Crystal record: BaGa2H6 (R3m)

This crystal was modelled from RaB2H6 (R3m; itself a constructed crystal) by replacing B by Ga, then replacing Ra by Ba.

The DFT code relaxed the cell in r2SCAN+D3(BJ), with the DFT code's soft PAW datasets, plane waves to 540 eV, Gaussian smearing of 0.02 eV. A copy was also relaxed with the hybrid HSE06+D3(BJ) and rVV10.

Computing times, on virtual CPUs of a shared AMD EPYC server
Method | k-points | One run
r2SCAN+D3(BJ) | 6×6×6 | 72 s on 1 CPU
rVV10 | 6×6×6 | 32 s on 1 CPU
r2SCAN+rVV10 | 6×6×6 | 22 s on 1 CPU
HSE06+D3(BJ) | 3×3×3 | 41 s on 1 CPU
RS-DDH+SOC | 4×4×4 | 3.9 min on 4 CPUs
One run is the wall time to compute the 9-atom cell from scratch, at fixed geometry with those k-points, plus any analysis of its bands, orbitals and charges, which differs between methods. One run of RS-DDH+SOC leaves out the run for its permittivity. Semilocal runs correct the energies, forces and stresses of HSE06+D3(BJ) for a coarse k-mesh, and a single run's time leaves them out.

HSE06+D3(BJ): In tests on layered crystals, this functional made a layer's own lattice about 1% too small, and put the layers about 3% too close. The HSE06+D3(BJ) k-mesh is coarse, which can put its gap about 0.05 eV off.

The crystal is trigonal (R3m). Its primitive cell in fractional coordinates:
a, b, c = 6.779, 6.779, 6.779 Å; α, β, γ = 45.41°, 45.41°, 45.41°
H 0.4082 0.9069 0.4082
H 0.9069 0.4082 0.4082
H 0.4082 0.4082 0.9069
H 0.601 0.0972 0.601
H 0.0972 0.601 0.601
H 0.601 0.601 0.0972
Ga 0.7392 0.7392 0.7392
Ga 0.6005 0.6005 0.6005
Ba 0.0028 0.0028 0.0028

At 0 K, r2SCAN+D3(BJ) finds it unstable, with imaginary vibration at the zone centre (down to 306i cm⁻¹).

Band gap (eV): r2SCAN+D3(BJ) gives 3.13, HSE06+D3(BJ) gives 3.38, rVV10 gives 2.48
Formation energy (eV/atom): r2SCAN+D3(BJ) gives −0.162, HSE06+D3(BJ) gives −0.121, rVV10 gives −0.100
Volume per atom (Å³): r2SCAN+D3(BJ) gives 15.99, HSE06+D3(BJ) gives 15.15, rVV10 gives 15.99
Harmonic-mean electron mass (m_e): HSE06+D3(BJ) gives 0.890

In r2SCAN+D3(BJ) the valence edge is mainly Ga p and H s. The hybrid RS-DDH+SOC in a DFT program disagrees on the band gap, giving 4.34 eV.